Relaxed structures from a DFT study of these cases:
- (1-ethyl-1,4-cyclohexadiene)(ethylbenzene)ruthenium adsorbed on Si(100)-(2×1), with one H on each dimer atom
- the reaction Ru(PhEt)(Et-chd) → Ru(PhEt)* + Et-chd (Ru(PhEt)(Et-chd) = (1-ethyl-1,4-cyclohexadiene)(ethylbenzene)ruthenium) on Si(100)-(2×1), with one H on each dimer atom
- the reaction Si-H* + Ru(PhEt)(Et-chd) → Si-Ru(Et-chd)(PhEt·H)* (Ru(PhEt)(Et-chd) = (1-ethyl-1,4-cyclohexadiene)(ethylbenzene)ruthenium) on Si(100)-(2×1), with one H on each dimer atom
- the reaction Si-H* + Ru(PhEt)(Et-chd) → Si-Ru(PhEt)(Et-chd·H)* (Ru(PhEt)(Et-chd) = (1-ethyl-1,4-cyclohexadiene)(ethylbenzene)ruthenium) on Si(100)-(2×1), with one H on each dimer atom

They can include metastable forms and reference structures, such as a clean host or a free molecule. Learned potentials proposed many of the starting structures, and made any amorphous part.

A slab (C16H46RuSi56), relaxed in r2SCAN+rVV10 with the first 32 atoms held:
119
Lattice="10.8715 0 0 0 10.8715 0 0 0 32.5" pbc="T T F"
H 0.806 0.806 6.006
H 6.239 0.804 6
H 1.912 1.912 6.006
H 7.35 1.914 6
H 3.524 3.524 6.006
H 8.957 3.522 6
H 4.63 4.63 6.006
H 10.068 4.632 6
H 0.804 6.239 6
H 6.242 6.242 6.006
H 7.348 7.348 6.006
H 1.914 7.35 6
H 3.522 8.957 6
H 8.959 8.959 6.006
H 4.632 10.068 6
H 10.066 10.066 6.006
Si 0 0 6.928
Si 5.436 0 6.928
Si 2.718 2.718 6.928
Si 8.154 2.718 6.928
Si 0 5.436 6.928
Si 5.436 5.436 6.928
Si 2.718 8.154 6.928
Si 8.154 8.154 6.928
Si 4.077 1.359 8.287
Si 9.513 1.359 8.287
Si 1.359 4.077 8.287
Si 6.795 4.077 8.287
Si 4.077 6.795 8.287
Si 9.513 6.795 8.287
Si 1.359 9.513 8.287
Si 6.795 9.513 8.287
Si 8.125 0.022 9.639
Si 10.849 2.74 9.636
Si 8.172 5.416 9.639
Si 2.697 5.465 9.64
Si 0.029 8.135 9.65
Si 5.411 8.178 9.647
Si 2.75 10.839 9.649
Si 5.454 2.692 9.651
Si 1.361 1.357 10.903
Si 4.079 4.094 10.919
Si 6.792 6.795 10.919
Si 9.501 9.514 10.914
Si 6.769 1.323 11.089
Si 9.509 4.076 11.066
Si 1.396 6.821 11.09
Si 4.085 9.505 11.108
Si 10.867 0.004 12.214
Si 2.716 2.722 12.211
Si 5.429 5.457 12.249
Si 8.138 8.162 12.234
Si 8.129 2.701 12.436
Si 0.014 5.458 12.429
Si 5.446 10.82 12.548
Si 2.77 8.145 12.551
Si 9.55 1.282 13.676
Si 3.971 1.437 13.725
Si 1.429 4.037 13.667
Si 6.714 4.128 13.677
Si 9.457 6.873 13.663
Si 1.282 9.618 13.726
Si 4.268 6.736 13.846
Si 6.86 9.314 13.83
Si 2.091 0.63 14.919
Si 0.412 2.305 14.865
Si 4.92 3.223 14.922
Si 3.21 4.928 14.922
Si 7.743 5.848 14.88
Si 10.368 8.657 14.913
H 4.206 9.379 14.948
Si 8.665 10.361 14.924
Si 6.051 7.545 15.319
C 4.135 9.483 16.023
H 5.699 0.123 16.103
H 8.39 5.235 16.071
H 2.526 8.026 16.18
H 0.043 2.68 16.266
H 5.309 2.826 16.314
H 2.768 5.254 16.313
H 10.76 8.257 16.301
H 8.344 10.78 16.323
H 2.325 0.407 16.372
C 3.169 8.713 16.716
C 4.986 10.411 16.67
H 8.412 7.428 16.977
H 4.974 4.965 17.384
Ru 5.32 8.43 17.548
H 7.488 5.371 17.651
C 8.149 7.424 18.038
C 3.1 8.814 18.109
C 4.865 10.562 18.073
H 7.768 9.578 18.182
H 1.73 7.199 18.3
C 4.92 5.333 18.412
C 7.357 6.156 18.393
C 7.292 8.618 18.385
H 0.402 9.333 18.395
H 5.504 0.385 18.605
H 3.899 5.697 18.556
C 5.89 6.47 18.579
H 9.101 7.45 18.59
C 3.938 9.774 18.77
C 2.081 8.046 18.895
H 4.455 3.375 19.222
H 6.182 3.737 19.19
H 7.728 5.741 19.34
C 0.902 8.944 19.283
C 5.194 4.167 19.365
C 5.62 7.507 19.486
H 2.54 7.637 19.801
C 6.772 8.43 19.815
H 0.17 8.386 19.869
H 1.238 9.795 19.88
H 3.89 9.844 19.851
H 4.708 7.493 20.077
H 6.413 9.364 20.252
H 5.148 4.492 20.408
H 7.509 7.997 20.515

A slab (C16H46RuSi56), relaxed in r2SCAN+rVV10 with the first 32 atoms held:
119
Lattice="10.8715 0 0 0 10.8715 0 0 0 32.5" pbc="T T F"
H 0.806 0.806 6.005
H 6.239 0.804 6
H 1.912 1.912 6.005
H 7.35 1.914 6
H 3.524 3.524 6.005
H 8.957 3.522 6
H 4.63 4.63 6.005
H 10.068 4.632 6
H 0.804 6.239 6
H 6.242 6.242 6.005
H 7.348 7.348 6.005
H 1.914 7.35 6
H 3.522 8.957 6
H 8.959 8.959 6.005
H 4.632 10.068 6
H 10.066 10.066 6.005
Si 0 0 6.928
Si 5.436 0 6.928
Si 2.718 2.718 6.928
Si 8.154 2.718 6.928
Si 0 5.436 6.928
Si 5.436 5.436 6.928
Si 2.718 8.154 6.928
Si 8.154 8.154 6.928
Si 4.077 1.359 8.287
Si 9.513 1.359 8.287
Si 1.359 4.077 8.287
Si 6.795 4.077 8.287
Si 4.077 6.795 8.287
Si 9.513 6.795 8.287
Si 1.359 9.513 8.287
Si 6.795 9.513 8.287
Si 8.128 0.02 9.639
Si 5.457 2.69 9.648
Si 10.85 2.741 9.638
Si 8.173 5.419 9.64
Si 2.696 5.463 9.639
Si 5.411 8.178 9.647
Si 2.75 10.842 9.645
Si 0.023 8.133 9.65
Si 1.366 1.359 10.906
Si 4.078 4.087 10.914
Si 6.791 6.797 10.922
Si 9.495 9.508 10.922
Si 6.778 1.328 11.085
Si 9.514 4.083 11.068
Si 1.387 6.813 11.086
Si 4.081 9.508 11.101
Si 0.001 -0.001 12.209
Si 2.722 2.722 12.221
Si 5.426 5.449 12.24
Si 8.126 8.163 12.254
Si 8.14 2.709 12.436
Si 0.017 5.453 12.449
Si 2.755 8.144 12.53
Si 5.446 10.828 12.531
Si 9.572 1.292 13.667
Si 3.994 1.434 13.72
Si 1.439 4.027 13.694
Si 6.72 4.133 13.676
Si 9.455 6.874 13.684
Si 1.281 9.606 13.722
Si 4.243 6.742 13.806
Si 6.834 9.347 13.83
Si 2.143 0.587 14.909
Si 0.45 2.267 14.886
Si 4.936 3.221 14.924
Si 3.235 4.928 14.926
Si 7.715 5.873 14.883
Si 10.345 8.678 14.92
Si 8.649 10.394 14.904
Si 6.01 7.555 15.25
H 4.366 9.491 15.372
H 2.364 8.292 16.031
H 8.267 5.29 16.141
H 2.432 0.308 16.341
H 0.073 2.631 16.288
H 5.318 2.845 16.325
H 2.837 5.246 16.337
H 10.71 8.288 16.32
H 8.33 10.86 16.286
C 4.197 9.344 16.434
C 3.028 8.526 16.873
H 3.403 7.446 17.097
H 5.707 10.684 17.09
H 6.266 5.098 17.368
C 4.852 10.099 17.421
Ru 5.256 7.916 17.539
H 8.65 9 17.577
H 8.273 6.539 17.7
C 6.244 5.934 18.057
C 2.286 9.053 18.059
H 3.876 0.892 18.277
H 1.326 8.595 18.279
C 7.525 6.601 18.491
C 8.152 9.105 18.544
H 7.679 10.092 18.546
C 4.057 10.709 18.546
H 0.514 0.835 18.674
H 4.214 5.513 18.674
C 7.108 8.04 18.669
C 5.083 6.149 18.803
C 2.735 10.057 18.817
H 1.88 1.815 19.196
H 7.962 6.143 19.394
C 1.182 1.038 19.514
H 9.936 9.825 19.537
H 4.631 10.763 19.479
H 9.732 8.074 19.631
C 6.011 8.256 19.572
C 4.998 7.291 19.675
C 9.2 9.028 19.655
C 1.916 10.632 19.935
H 5.891 9.209 20.076
H 0.588 1.439 20.338
H 4.104 7.477 20.256
H 1.187 9.89 20.271
H 8.743 9.131 20.642
H 2.563 10.853 20.792

A slab (C16H46RuSi56), relaxed in r2SCAN+rVV10 with the first 32 atoms held:
119
Lattice="10.8715 0 0 0 10.8715 0 0 0 32.5" pbc="T T F"
H 0.806 0.806 6.006
H 6.239 0.804 6
H 1.912 1.912 6.006
H 7.35 1.914 6
H 3.524 3.524 6.006
H 8.957 3.522 6
H 4.63 4.63 6.006
H 10.068 4.632 6
H 0.804 6.239 6
H 6.242 6.242 6.006
H 7.348 7.348 6.006
H 1.914 7.35 6
H 3.522 8.957 6
H 8.959 8.959 6.006
H 4.632 10.068 6
H 10.066 10.066 6.006
Si 0 0 6.928
Si 5.436 0 6.928
Si 2.718 2.718 6.928
Si 8.154 2.718 6.928
Si 0 5.436 6.928
Si 5.436 5.436 6.928
Si 2.718 8.154 6.928
Si 8.154 8.154 6.928
Si 4.077 1.359 8.287
Si 9.513 1.359 8.287
Si 1.359 4.077 8.287
Si 6.795 4.077 8.287
Si 4.077 6.795 8.287
Si 9.513 6.795 8.287
Si 1.359 9.513 8.287
Si 6.795 9.513 8.287
Si 8.135 0.026 9.642
Si 5.465 2.697 9.649
Si 10.844 2.743 9.645
Si 8.182 5.406 9.646
Si 2.691 5.458 9.639
Si 5.416 8.176 9.638
Si 2.737 10.851 9.638
Si 0.019 8.132 9.652
Si 1.353 1.359 10.913
Si 4.071 4.079 10.913
Si 6.801 6.795 10.911
Si 9.513 9.527 10.93
Si 6.83 1.378 11.088
Si 9.51 4.07 11.101
Si 1.338 6.765 11.084
Si 4.08 9.517 11.066
Si 2.701 2.723 12.222
Si 5.438 5.436 12.22
Si 8.158 8.151 12.232
Si 10.863 0.027 12.255
Si 5.46 0.014 12.442
Si 2.704 8.143 12.433
Si 8.19 2.712 12.544
Si 10.87 5.395 12.525
Si 4.026 1.441 13.66
Si 6.716 4.171 13.737
Si 4.125 6.727 13.675
Si 9.42 6.859 13.743
Si 6.871 9.458 13.697
Si 1.284 9.565 13.674
Si 9.668 1.309 13.837
Si 1.402 3.905 13.78
Si 2.308 0.423 14.864
Si 4.892 3.25 14.901
Si 3.192 4.947 14.893
Si 7.559 6.018 14.939
Si 5.874 7.706 14.892
Si 10.378 8.653 14.93
Si 8.669 10.348 14.935
Si 0.62 2.124 15.237
H 9.875 4.349 15.745
H 2.883 10.721 16.114
H 8.454 2.302 16.157
H 5.214 2.888 16.309
H 2.853 5.351 16.293
H 5.495 8.081 16.289
H 10.766 8.289 16.331
H 8.273 10.654 16.347
H 7.81 5.741 16.378
H 1.11 3.495 16.61
C 9.605 4.039 16.749
C 8.71 2.958 16.983
H 6.681 1.362 17.286
H 2.769 1.454 17.421
Ru 0.13 2.597 17.527
H 1.253 10.352 17.521
H 10.603 5.684 17.753
C 9.88 4.885 17.861
C 1.922 1.444 18.096
C 7.844 2.945 18.116
H 3.268 3.717 18.072
H 9.831 0.031 18.232
C 6.753 1.914 18.225
C 1.204 0.148 18.382
H 5.799 2.435 18.351
C 10.662 0.615 18.612
C 1.743 2.534 18.96
C 2.73 3.661 19.022
C 9.119 4.784 19.014
C 8.042 3.881 19.108
H 2.203 4.613 19.143
H 1.621 10.474 19.246
H 7.825 0.325 19.266
H 6.071 0.245 19.419
C 6.922 0.927 19.381
C 10.458 1.663 19.494
H 9.468 1.927 19.839
H 9.319 5.463 19.836
H 7.4 3.897 19.983
C 0.801 2.301 20.131
H 4.227 2.51 20.102
C 3.719 3.475 20.177
H 4.477 4.26 20.167
H 6.983 1.444 20.341
H 0.54 3.248 20.609
H 1.267 1.659 20.898
H 3.212 3.509 21.144
